Relaxed structures: CuBi with Zn on 2 of 12 Cu sites and Sb on 2 of 12 Bi sites

The cell and atoms relaxed within their starting symmetry. The learned potential PET-MAD chose the sites of any additives.

The crystal (Bi10Cu10Sb2Zn2), relaxed in r2SCAN:
{"group": "P-1", "cell": {"a": 6.686, "b": 9.283, "c": 9.949, "alpha": 67.25, "beta": 82.05, "gamma": 72.44}, "sites": [["Bi", "2i", 0.0704, 0.2504, 0.8393], ["Bi", "2i", 0.2179, 0.3101, 0.4857], ["Bi", "2i", 0.2476, 0.7503, 0.5011], ["Bi", "2i", 0.4093, 0.2527, 0.1666], ["Bi", "2i", 0.437, 0.6885, 0.1891], ["Cu", "2i", 0.142, 0.0777, 0.3889], ["Cu", "2i", 0.1645, 0.0037, 0.6648], ["Cu", "2i", 0.1674, 0.9936, 0.1686], ["Cu", "2i", 0.1968, 0.923, 0.9394], ["Cu", "2i", 0.472, 0.0776, 0.7249], ["Sb", "2i", 0.0987, 0.7162, 0.8438], ["Zn", "1d", 0.5, 0, 0], ["Zn", "1f", 0.5, 0, 0.5]]}
